Relaxed structures from a DFT study of Si on Al's site at the antiphase boundary on (112) in RuAl (Pm-3m)

They can include metastable forms and reference structures, such as a clean host or a free molecule. Learned potentials proposed many of the starting structures, and made any amorphous part.

A guest at one site (Al79Ru80Si), relaxed in r2SCAN:
160
Lattice="8.4377 0 0 0 10.334 0 0 -1.3438 24.4593" pbc="T T T"
Al 2.11 1.102 0.575
Al 6.328 1.102 0.575
Ru 2.109 3.686 0.577
Ru 6.328 3.686 0.577
Al 2.109 6.269 0.575
Al 6.328 6.269 0.575
Ru 2.11 8.853 0.577
Ru 6.328 8.853 0.577
Ru 0 1.97 1.794
Ru 4.219 1.97 1.795
Al 0 4.553 1.791
Al 4.219 4.553 1.792
Ru 0 7.137 1.795
Ru 4.219 7.137 1.795
Al 0 9.72 1.791
Al 4.219 9.72 1.791
Ru 2.11 0.25 3.013
Ru 6.328 0.25 3.013
Al 2.11 2.834 3.013
Al 6.328 2.834 3.013
Ru 2.109 5.418 3.013
Ru 6.329 5.418 3.013
Al 2.109 8 3.015
Al 6.328 8 3.015
Al 0 1.121 4.229
Al 4.219 1.121 4.23
Ru 0 3.703 4.229
Ru 4.219 3.702 4.23
Al 0 6.289 4.231
Al 4.219 6.288 4.231
Ru 0 8.87 4.23
Ru 4.219 8.87 4.23
Ru 2.109 1.991 5.45
Ru 6.328 1.991 5.45
Al 2.109 4.577 5.45
Al 6.329 4.577 5.45
Ru 2.11 7.159 5.453
Ru 6.328 7.159 5.453
Al 2.11 9.743 5.453
Al 6.328 9.743 5.453
Ru 0 0.284 6.662
Ru 4.219 0.28 6.664
Al 0 2.859 6.673
Al 4.219 2.857 6.674
Ru 0 5.448 6.664
Ru 4.219 5.446 6.662
Al 0 8.026 6.676
Al 4.219 8.024 6.676
Al 2.106 1.121 7.903
Al 6.331 1.121 7.903
Ru 2.107 3.714 7.877
Ru 6.331 3.714 7.877
Al 2.11 6.289 7.907
Al 6.328 6.289 7.907
Ru 2.112 8.886 7.885
Ru 6.326 8.886 7.885
Al 0 9.738 9.046
Ru 4.219 1.989 9.129
Al 0 4.586 9.061
Al 4.219 4.588 9.061
Ru 0 7.169 9.136
Ru 4.219 7.168 9.133
Al 4.219 9.755 9.066
Ru 0 1.983 9.165
Al 2.126 2.8 10.248
Al 6.311 2.8 10.248
Al 2.106 7.957 10.268
Al 6.332 7.957 10.268
Ru 2.059 0.233 10.5
Ru 6.378 0.233 10.5
Ru 2.104 5.368 10.468
Ru 6.334 5.368 10.468
Si 0 1.181 11.411
Al 4.219 1.134 11.45
Ru 0 3.695 11.542
Al 0 6.323 11.458
Al 4.219 6.306 11.451
Ru 4.219 8.897 11.55
Ru 4.219 3.72 11.555
Ru 0 8.944 11.574
Ru 2.108 4.025 12.832
Ru 6.33 4.025 12.832
Ru 2.12 9.179 12.849
Ru 6.318 9.179 12.849
Al 2.092 1.431 12.916
Al 6.346 1.431 12.916
Al 2.111 6.602 12.943
Al 6.327 6.602 12.943
Ru 0 2.369 13.895
Ru 4.219 2.384 13.913
Ru 0 7.549 13.921
Ru 4.219 7.552 13.924
Al 0 -0.207 14.138
Al 4.219 -0.189 14.131
Al 0 4.966 14.129
Al 4.219 4.973 14.133
Ru 2.107 0.584 15.251
Ru 6.331 0.584 15.251
Al 2.109 3.158 15.321
Al 6.329 3.158 15.321
Ru 2.109 5.747 15.265
Ru 6.329 5.747 15.265
Al 2.109 8.326 15.335
Al 6.329 8.326 15.335
Al 0 1.46 16.482
Al 4.219 1.462 16.482
Ru 0 4.025 16.502
Ru 4.219 4.032 16.512
Al 0 6.625 16.488
Al 4.219 6.63 16.487
Ru 0 9.198 16.518
Ru 4.219 9.204 16.514
Al 2.11 -0.274 17.714
Al 6.328 -0.274 17.714
Ru 2.11 2.301 17.727
Ru 6.328 2.301 17.727
Al 2.107 4.89 17.716
Al 6.33 4.89 17.716
Ru 2.109 7.469 17.732
Ru 6.328 7.469 17.732
Ru 0 0.593 18.939
Ru 4.219 0.593 18.939
Al 0 3.175 18.937
Al 4.219 3.174 18.94
Ru 0 5.758 18.939
Ru 4.219 5.758 18.939
Al 0 8.341 18.944
Al 4.219 8.342 18.941
Al 2.11 1.462 20.161
Al 6.328 1.462 20.161
Ru 2.109 4.047 20.161
Ru 6.328 4.047 20.161
Al 2.109 6.629 20.163
Al 6.328 6.629 20.163
Ru 2.109 9.215 20.161
Ru 6.328 9.215 20.161
Al 0 -0.251 21.377
Al 4.219 -0.251 21.377
Ru 0 2.332 21.376
Ru 4.219 2.332 21.378
Al 0 4.916 21.377
Al 4.219 4.916 21.377
Ru 0 7.499 21.379
Ru 4.219 7.499 21.378
Ru 2.109 0.613 22.596
Ru 6.328 0.613 22.596
Al 2.109 3.197 22.599
Al 6.328 3.197 22.599
Ru 2.109 5.78 22.597
Ru 6.328 5.78 22.597
Al 2.11 8.363 22.6
Al 6.328 8.363 22.6
Ru 0 -1.103 23.814
Ru 4.219 -1.103 23.814
Al 0 1.48 23.815
Al 4.219 1.48 23.816
Ru 0 4.063 23.814
Ru 4.219 4.064 23.814
Al 0 6.647 23.817
Al 4.219 6.647 23.816

A guest at one site (Al79Ru80Si), relaxed in r2SCAN:
160
Lattice="8.4377 0 0 0 10.334 0 0 -1.3438 24.4593" pbc="T T T"
Al 2.109 1.102 0.575
Al 6.328 1.102 0.575
Ru 2.109 3.686 0.577
Ru 6.328 3.686 0.578
Al 2.109 6.269 0.575
Al 6.328 6.269 0.575
Ru 2.109 8.853 0.577
Ru 6.328 8.853 0.577
Ru 0 1.966 1.795
Ru 4.219 1.966 1.795
Al 0 4.55 1.792
Al 4.219 4.55 1.792
Ru 0 7.134 1.794
Ru 4.219 7.134 1.794
Al 0 9.717 1.792
Al 4.219 9.717 1.792
Ru 2.109 0.246 3.013
Ru 6.328 0.246 3.012
Al 2.109 2.83 3.011
Al 6.328 2.829 3.014
Ru 2.109 5.413 3.012
Ru 6.328 5.413 3.012
Al 2.109 7.996 3.014
Al 6.328 7.996 3.014
Al -0.001 1.114 4.23
Al 4.219 1.114 4.23
Ru 0 3.694 4.23
Ru 4.219 3.694 4.23
Al 0.001 6.282 4.228
Al 4.218 6.282 4.228
Ru 0 8.863 4.229
Ru 4.219 8.863 4.229
Ru 2.109 1.986 5.448
Al 2.109 4.566 5.449
Ru 6.328 7.148 5.449
Al 6.328 9.732 5.449
Ru 6.328 1.982 5.452
Al 6.328 4.565 5.451
Ru 2.109 7.149 5.451
Al 2.109 9.735 5.452
Ru 4.223 0.27 6.664
Ru 8.434 0.27 6.664
Al 0.004 2.843 6.68
Al 4.215 2.843 6.68
Ru 0.003 5.432 6.656
Ru 4.216 5.432 6.656
Al -0.001 8.012 6.674
Al 4.22 8.012 6.674
Al 2.109 1.094 7.874
Al 6.328 1.109 7.908
Ru 2.109 3.692 7.912
Ru 6.328 3.692 7.88
Al 2.109 6.27 7.899
Al 6.328 6.273 7.897
Ru 2.109 8.869 7.881
Ru 6.328 8.871 7.88
Al 4.24 4.587 9.046
Al 8.416 4.587 9.046
Ru 0.004 7.149 9.129
Ru 4.215 7.149 9.129
Al 0.003 9.744 9.062
Al 4.216 9.744 9.062
Ru 0.042 1.999 9.158
Ru 4.177 1.999 9.158
Si 2.109 2.779 10.193
Al 6.328 2.756 10.256
Al 2.109 7.939 10.255
Al 6.328 7.925 10.253
Ru 2.109 5.299 10.441
Ru 6.328 0.185 10.454
Ru 2.109 0.25 10.468
Ru 6.328 5.343 10.46
Al 0.007 6.27 11.448
Al 4.212 6.27 11.448
Al 4.231 1.1 11.477
Al 8.425 1.1 11.477
Ru 0.023 3.689 11.537
Ru 4.196 3.689 11.537
Ru 0.002 8.868 11.549
Ru 4.216 8.868 11.549
Ru 2.109 4.046 12.84
Ru 6.328 4.042 12.823
Ru 2.109 9.216 12.833
Ru 6.328 9.218 12.833
Al 2.109 1.461 12.942
Al 2.109 6.631 12.938
Al 6.328 6.633 12.931
Al 6.328 1.471 12.952
Ru 0.004 2.402 13.924
Ru 4.215 2.402 13.924
Ru 0.001 7.568 13.923
Ru 4.218 7.568 13.923
Al 0 -0.181 14.141
Al 4.219 -0.181 14.141
Al 4.222 4.987 14.13
Al 8.434 4.987 14.13
Ru 2.109 0.601 15.268
Ru 6.328 0.602 15.268
Al 2.109 3.179 15.332
Al 6.328 3.18 15.328
Ru 2.109 5.765 15.259
Ru 6.328 5.768 15.258
Al 2.109 8.346 15.328
Al 6.328 8.346 15.328
Al 0 1.476 16.491
Al 4.218 1.476 16.491
Ru 0 4.047 16.513
Ru 4.219 4.047 16.513
Al 0.001 6.642 16.487
Al 4.218 6.642 16.487
Ru 0 9.213 16.516
Ru 4.219 9.213 16.516
Al 2.109 -0.262 17.719
Al 6.328 -0.261 17.72
Ru 2.109 2.317 17.732
Ru 6.328 2.317 17.731
Al 2.109 4.906 17.716
Al 6.328 4.906 17.716
Ru 2.109 7.482 17.729
Ru 6.328 7.482 17.729
Ru 0 0.603 18.943
Ru 4.219 0.603 18.943
Al 0 3.185 18.942
Al 4.219 3.185 18.942
Ru 0 5.77 18.942
Ru 4.219 5.77 18.942
Al 0 8.352 18.943
Al 4.219 8.352 18.943
Al 2.109 1.472 20.163
Al 6.328 1.472 20.163
Ru 2.109 4.058 20.162
Ru 6.328 4.057 20.163
Al 2.109 6.639 20.162
Al 6.328 6.639 20.163
Ru 2.109 9.224 20.164
Ru 6.328 9.224 20.164
Al 0 -0.244 21.379
Al 4.219 -0.244 21.379
Ru 0 2.339 21.379
Ru 4.219 2.339 21.379
Al 0 4.923 21.379
Al 4.219 4.923 21.379
Ru 0 7.506 21.38
Ru 4.219 7.506 21.38
Ru 2.109 0.618 22.598
Ru 6.328 0.618 22.598
Al 2.109 3.202 22.6
Al 6.328 3.202 22.601
Ru 2.109 5.785 22.598
Ru 6.328 5.785 22.598
Al 2.109 8.368 22.601
Al 6.328 8.368 22.601
Ru 0 -1.101 23.815
Ru 4.219 -1.101 23.815
Al 0 1.482 23.817
Al 4.219 1.482 23.817
Ru 0 4.065 23.815
Ru 4.219 4.065 23.815
Al 0 6.649 23.817
Al 4.219 6.649 23.817

A guest at one site (Al79Ru80Si), relaxed in r2SCAN:
160
Lattice="8.4377 0 0 0 10.334 0 0 -1.3438 24.4593" pbc="T T T"
Al 2.109 1.101 0.576
Al 6.329 1.101 0.576
Ru 2.11 3.685 0.579
Ru 6.328 3.685 0.579
Al 2.109 6.268 0.578
Al 6.329 6.268 0.578
Ru 2.109 8.852 0.578
Ru 6.328 8.852 0.578
Ru 0 1.964 1.797
Ru 4.219 1.965 1.795
Al 0 4.548 1.791
Al 4.219 4.548 1.794
Ru 0 7.13 1.798
Ru 4.219 7.131 1.795
Al 0 9.714 1.794
Al 4.219 9.715 1.793
Ru 2.109 0.243 3.014
Ru 6.329 0.243 3.014
Al 2.11 2.826 3.016
Al 6.327 2.826 3.016
Ru 2.109 5.408 3.016
Ru 6.329 5.408 3.016
Al 2.109 7.994 3.013
Al 6.329 7.994 3.013
Al 0 1.11 4.234
Al 4.219 1.107 4.23
Ru 0 3.693 4.229
Ru 4.219 3.691 4.234
Al 0 6.273 4.24
Al 4.219 6.275 4.23
Ru 0 8.856 4.232
Ru 4.219 8.856 4.229
Ru 2.107 7.141 5.446
Ru 6.331 7.141 5.446
Ru 2.115 1.978 5.454
Ru 6.323 1.978 5.454
Al 2.103 4.558 5.46
Al 6.335 4.558 5.46
Al 2.11 9.727 5.451
Al 6.328 9.727 5.451
Al 0 2.817 6.649
Ru 0 0.255 6.667
Ru 4.219 0.26 6.663
Al 4.219 2.841 6.684
Ru 0 5.407 6.706
Ru 4.219 5.416 6.659
Al 0 7.993 6.677
Al 4.219 8.002 6.672
Al 2.104 1.106 7.9
Al 6.334 1.106 7.9
Ru 2.067 3.714 7.909
Ru 6.371 3.714 7.909
Al 2.133 6.283 7.882
Al 6.305 6.283 7.882
Ru 2.104 8.862 7.881
Ru 6.334 8.862 7.881
Si 0 4.558 9.031
Ru 0 2.023 9.134
Ru 4.219 1.972 9.119
Al 4.219 4.558 9.053
Ru 0 7.071 9.123
Ru 4.219 7.137 9.129
Al 0 9.724 9.06
Al 4.219 9.725 9.057
Al 2.132 2.73 10.274
Al 6.306 2.73 10.274
Al 2.1 7.91 10.25
Al 6.338 7.91 10.25
Ru 2.076 5.323 10.43
Ru 6.361 5.323 10.43
Ru 2.106 0.169 10.453
Ru 6.332 0.169 10.453
Al 4.219 6.252 11.437
Al 0 1.113 11.451
Al 4.219 1.094 11.45
Ru 0 3.713 11.501
Ru 4.219 3.694 11.544
Al 0 6.288 11.476
Ru 4.219 8.848 11.549
Ru 0 8.859 11.545
Ru 2.102 4.065 12.822
Ru 6.335 4.065 12.822
Ru 2.11 9.225 12.833
Ru 6.327 9.225 12.833
Al 2.112 1.478 12.939
Al 6.325 1.478 12.939
Al 2.116 6.647 12.941
Al 6.322 6.647 12.941
Ru 0 2.418 13.908
Ru 4.219 2.416 13.927
Ru 0 7.579 13.929
Ru 4.219 7.579 13.931
Al 0 -0.168 14.134
Al 4.219 -0.168 14.136
Al 0 4.997 14.134
Al 4.219 4.997 14.132
Ru 2.109 0.613 15.262
Ru 6.329 0.613 15.262
Al 2.107 3.191 15.325
Al 6.331 3.191 15.325
Ru 2.109 5.779 15.264
Ru 6.329 5.779 15.264
Al 2.109 8.357 15.332
Al 6.329 8.357 15.332
Al 0 1.487 16.485
Al 4.219 1.485 16.489
Ru 0 4.056 16.513
Ru 4.219 4.055 16.512
Al 0 6.652 16.49
Al 4.219 6.651 16.49
Ru 0 9.224 16.514
Ru 4.219 9.223 16.514
Al 2.11 -0.253 17.717
Al 6.328 -0.253 17.717
Ru 2.109 2.325 17.729
Ru 6.329 2.325 17.729
Al 2.11 4.914 17.717
Al 6.328 4.914 17.717
Ru 2.11 7.492 17.732
Ru 6.328 7.492 17.732
Ru 0 0.61 18.941
Ru 4.219 0.61 18.943
Al 0 3.192 18.942
Al 4.219 3.192 18.942
Ru 0 5.776 18.942
Ru 4.219 5.776 18.943
Al 0 8.359 18.943
Al 4.219 8.359 18.943
Ru 2.109 -1.104 20.164
Ru 6.328 -1.104 20.164
Al 2.109 1.477 20.163
Al 6.329 1.477 20.163
Ru 2.11 4.062 20.164
Ru 6.328 4.062 20.164
Al 2.109 6.644 20.164
Al 6.328 6.644 20.164
Al 0 -0.24 21.379
Al 4.219 -0.24 21.38
Ru 0 2.343 21.38
Ru 4.219 2.343 21.38
Al 0 4.927 21.379
Al 4.219 4.927 21.38
Ru 0 7.51 21.381
Ru 4.219 7.51 21.38
Ru 2.109 0.621 22.598
Ru 6.328 0.621 22.598
Al 2.109 3.204 22.602
Al 6.328 3.204 22.602
Ru 2.109 5.787 22.599
Ru 6.329 5.787 22.599
Al 2.11 8.371 22.602
Al 6.328 8.371 22.602
Ru 0 -1.101 23.816
Ru 4.219 -1.1 23.816
Al 0 1.483 23.818
Al 4.219 1.483 23.818
Ru 0 4.066 23.816
Ru 4.219 4.067 23.817
Al 0 6.65 23.819
Al 4.219 6.65 23.818

A guest at one site (Al79Ru80Si), relaxed in r2SCAN:
160
Lattice="8.4377 0 0 0 10.334 0 0 -1.3438 24.4593" pbc="T T T"
Al 2.103 1.111 0.577
Al 6.335 1.111 0.577
Ru 2.065 3.705 0.605
Ru 6.373 3.705 0.605
Al 2.136 6.291 0.56
Al 6.302 6.291 0.56
Ru 2.105 8.857 0.58
Ru 6.333 8.857 0.58
Ru 0 2.019 1.794
Ru 4.219 1.966 1.784
Si 0 4.547 1.789
Al 4.219 4.547 1.79
Ru 0 7.075 1.792
Ru 4.219 7.128 1.801
Al 0 9.715 1.79
Al 4.219 9.714 1.79
Ru 2.105 0.236 3.007
Ru 6.332 0.236 3.007
Al 2.136 2.801 3.025
Al 6.302 2.801 3.025
Ru 2.064 5.388 2.982
Ru 6.373 5.388 2.982
Al 2.103 7.981 3.008
Al 6.335 7.981 3.008
Al 0 1.117 4.219
Al 4.219 1.106 4.223
Ru 0 3.709 4.168
Ru 4.219 3.697 4.224
Al 4.219 6.265 4.212
Ru 0 8.86 4.219
Ru 4.219 8.851 4.222
Al 0 6.297 4.253
Ru 2.107 1.974 5.447
Ru 6.331 1.974 5.447
Al 2.103 4.557 5.435
Al 6.334 4.557 5.435
Ru 2.117 7.137 5.441
Ru 6.321 7.137 5.441
Al 2.111 9.724 5.443
Al 6.327 9.724 5.443
Ru 4.219 5.424 6.649
Ru 0 0.259 6.651
Ru 4.219 0.259 6.654
Al 0 2.838 6.656
Al 4.219 2.836 6.667
Ru 0 5.42 6.654
Al 0 8 6.664
Al 4.219 8.004 6.67
Al 2.109 1.097 7.896
Al 6.329 1.097 7.896
Ru 2.108 3.694 7.868
Ru 6.329 3.694 7.868
Al 2.111 6.264 7.894
Al 6.327 6.264 7.894
Ru 2.109 8.86 7.87
Ru 6.329 8.86 7.87
Ru 0 1.97 9.119
Ru 4.219 1.97 9.122
Al 0 4.557 9.056
Al 4.219 4.559 9.053
Ru 0 7.136 9.12
Ru 4.219 7.136 9.123
Al 0 9.726 9.053
Al 4.219 9.726 9.054
Al 2.109 2.751 10.247
Al 6.329 2.751 10.247
Al 2.109 7.918 10.248
Al 6.329 7.918 10.248
Ru 2.109 0.169 10.455
Ru 6.329 0.169 10.455
Ru 2.11 5.336 10.455
Ru 6.328 5.336 10.455
Al 0 1.101 11.447
Al 4.219 1.1 11.449
Al 0 6.268 11.448
Al 4.219 6.267 11.45
Ru 0 3.688 11.552
Ru 4.219 3.688 11.552
Ru 0 8.855 11.552
Ru 4.219 8.855 11.552
Ru 2.109 4.061 12.837
Ru 6.328 4.061 12.837
Ru 2.11 9.228 12.837
Ru 6.328 9.228 12.837
Al 2.109 1.482 12.939
Al 6.329 1.482 12.939
Al 2.109 6.649 12.94
Al 6.328 6.649 12.94
Ru 0 2.414 13.934
Ru 4.219 2.414 13.934
Ru 0 7.581 13.934
Ru 4.219 7.581 13.934
Al 0 -0.168 14.14
Al 4.219 -0.168 14.14
Al 0 4.999 14.14
Al 4.219 4.999 14.141
Ru 2.109 0.614 15.267
Ru 6.328 0.614 15.267
Al 2.11 3.191 15.335
Al 6.328 3.191 15.335
Ru 2.109 5.78 15.268
Ru 6.329 5.78 15.268
Al 2.11 8.358 15.334
Al 6.328 8.358 15.334
Al 0 1.485 16.495
Al 4.219 1.485 16.494
Ru 0 4.056 16.519
Ru 4.219 4.056 16.52
Al 0 6.651 16.497
Al 4.219 6.652 16.495
Ru 0 9.223 16.519
Ru 4.219 9.223 16.519
Al 2.109 -0.252 17.722
Al 6.329 -0.252 17.722
Ru 2.11 2.325 17.736
Ru 6.328 2.325 17.736
Al 2.109 4.915 17.723
Al 6.329 4.915 17.723
Ru 2.109 7.492 17.736
Ru 6.328 7.492 17.736
Ru 0 0.61 18.949
Ru 4.219 0.61 18.946
Al 0 3.193 18.946
Al 4.219 3.193 18.949
Ru 4.219 5.777 18.947
Al 0 8.359 18.948
Al 4.219 8.36 18.948
Ru 0 5.775 18.951
Ru 2.109 -1.103 20.167
Ru 6.329 -1.103 20.167
Al 2.111 1.478 20.168
Al 6.327 1.478 20.168
Ru 2.108 4.063 20.17
Ru 6.329 4.063 20.17
Al 2.109 6.646 20.166
Al 6.329 6.646 20.166
Al 0 -0.239 21.386
Al 4.219 -0.241 21.381
Ru 0 2.347 21.382
Ru 4.219 2.345 21.388
Al 0 4.924 21.396
Al 4.219 4.927 21.383
Ru 0 7.509 21.386
Ru 4.219 7.509 21.384
Ru 2.116 0.624 22.603
Ru 6.322 0.624 22.603
Al 2.103 3.204 22.612
Al 6.335 3.204 22.612
Ru 2.107 5.787 22.598
Ru 6.331 5.787 22.598
Al 2.11 8.372 22.604
Al 6.327 8.372 22.604
Ru 0 -1.105 23.822
Ru 4.219 -1.097 23.819
Al 0 1.461 23.79
Al 4.219 1.491 23.83
Ru 4.219 4.058 23.816
Al 0 6.64 23.824
Al 4.219 6.65 23.82
Ru 0 4.047 23.872

A guest at one site (Al79Ru80Si), relaxed in r2SCAN:
160
Lattice="8.4377 0 0 0 10.334 0 0 -1.3438 24.4593" pbc="T T T"
Si 2.109 1.1 0.574
Al 6.328 1.101 0.574
Ru 2.109 3.628 0.575
Ru 6.328 3.682 0.585
Al 2.109 6.268 0.574
Al 6.328 6.268 0.574
Ru 2.109 8.907 0.577
Ru 6.328 8.855 0.568
Ru 0.045 1.943 1.764
Ru 4.174 1.943 1.764
Al 0.007 4.537 1.787
Al 4.212 4.537 1.787
Ru 0.004 7.126 1.789
Ru 4.215 7.126 1.789
Al 4.245 9.691 1.804
Al 8.411 9.691 1.804
Ru 6.328 0.249 3.009
Ru 2.109 0.26 2.954
Al 2.109 2.846 3.038
Al 6.328 2.815 2.997
Ru 2.109 5.413 3.004
Ru 6.328 5.404 3.006
Al 2.109 8.001 3.003
Al 6.328 7.991 3.007
Al 0.006 1.106 4.215
Al 4.212 1.106 4.215
Ru 4.226 3.685 4.221
Ru 8.431 3.685 4.221
Al 4.22 6.273 4.223
Al 8.436 6.273 4.223
Ru 0.003 8.856 4.226
Ru 4.216 8.856 4.226
Ru 2.109 1.969 5.445
Ru 6.328 1.973 5.439
Al 2.109 4.557 5.44
Al 6.328 4.56 5.445
Ru 2.109 7.142 5.441
Ru 6.328 7.142 5.443
Al 2.109 9.729 5.43
Al 6.328 9.725 5.443
Ru 0.001 0.259 6.651
Ru 4.218 0.259 6.651
Al 4.22 2.835 6.667
Al 8.436 2.835 6.667
Ru 0.001 5.424 6.654
Ru 4.218 5.424 6.654
Al 0 8.002 6.669
Al 4.219 8.002 6.669
Al 2.109 1.098 7.897
Al 6.328 1.099 7.894
Ru 2.109 3.695 7.869
Ru 6.328 3.695 7.872
Al 2.109 6.266 7.894
Al 6.328 6.266 7.894
Ru 2.109 8.863 7.868
Ru 6.328 8.862 7.871
Ru 0 1.971 9.123
Ru 4.219 1.971 9.123
Al 0.001 4.56 9.055
Al 4.218 4.56 9.055
Ru 0 7.138 9.122
Ru 4.219 7.138 9.122
Al 0 9.727 9.054
Al 4.219 9.727 9.054
Al 2.109 2.752 10.248
Al 6.328 2.752 10.249
Al 2.109 7.92 10.247
Al 6.328 7.919 10.249
Ru 2.109 0.17 10.456
Ru 6.328 0.17 10.455
Ru 2.109 5.337 10.456
Ru 6.328 5.337 10.456
Al 0 1.101 11.45
Al 4.219 1.101 11.45
Al 0 6.268 11.45
Al 4.219 6.268 11.45
Ru 0 3.689 11.553
Ru 4.219 3.689 11.553
Ru 0 8.856 11.553
Ru 4.219 8.856 11.553
Ru 2.109 4.062 12.838
Ru 6.328 4.062 12.837
Ru 2.109 9.229 12.837
Ru 6.328 9.229 12.837
Al 2.109 1.482 12.94
Al 6.328 1.483 12.941
Al 2.109 6.649 12.94
Al 6.328 6.65 12.94
Ru 0 2.414 13.935
Ru 4.219 2.414 13.935
Ru 0 7.581 13.934
Ru 4.219 7.581 13.934
Al 0 -0.168 14.141
Al 4.219 -0.168 14.141
Al 0 4.999 14.141
Al 4.219 4.999 14.141
Ru 2.109 0.613 15.268
Ru 6.328 0.613 15.268
Al 2.109 3.19 15.337
Al 6.328 3.19 15.335
Ru 2.109 5.78 15.268
Ru 6.328 5.78 15.268
Al 2.109 8.358 15.336
Al 6.328 8.358 15.335
Al 0 1.484 16.497
Al 4.219 1.484 16.497
Ru 0 4.055 16.519
Ru 4.219 4.055 16.519
Al 0 6.651 16.495
Al 4.219 6.651 16.495
Ru 0 9.222 16.52
Ru 4.219 9.222 16.52
Al 2.109 -0.252 17.721
Al 6.328 -0.252 17.724
Ru 2.109 2.323 17.74
Ru 6.328 2.325 17.737
Al 2.109 4.914 17.724
Al 6.328 4.915 17.723
Ru 2.109 7.492 17.738
Ru 6.328 7.492 17.736
Al 0 3.194 18.946
Al 4.219 3.194 18.946
Ru 0.001 5.778 18.947
Ru 4.218 5.778 18.947
Al 4.22 8.36 18.948
Al 8.437 8.36 18.948
Ru 0.001 0.609 18.95
Ru 4.218 0.609 18.95
Ru 2.109 -1.1 20.167
Ru 6.328 -1.103 20.172
Al 2.109 1.473 20.18
Al 6.328 1.477 20.168
Ru 2.109 4.061 20.17
Ru 6.328 4.061 20.168
Al 2.109 6.645 20.171
Al 6.328 6.642 20.166
Al 0.006 -0.24 21.391
Al 4.212 -0.24 21.391
Ru 0.002 2.342 21.38
Ru 4.216 2.342 21.38
Al 4.22 4.928 21.383
Al 8.436 4.928 21.383
Ru 4.226 7.513 21.386
Ru 8.431 7.513 21.386
Ru 6.328 0.612 22.6
Al 2.109 3.193 22.608
Al 6.328 3.204 22.605
Ru 2.109 5.782 22.605
Ru 6.328 5.791 22.602
Al 2.109 8.348 22.574
Al 6.328 8.379 22.615
Ru 2.109 0.6 22.655
Ru 0.045 -1.081 23.844
Ru 4.174 -1.081 23.844
Al 4.245 1.506 23.803
Al 8.411 1.506 23.803
Ru 0.004 4.071 23.818
Ru 4.215 4.071 23.818
Al 0.006 6.659 23.82
Al 4.212 6.659 23.82
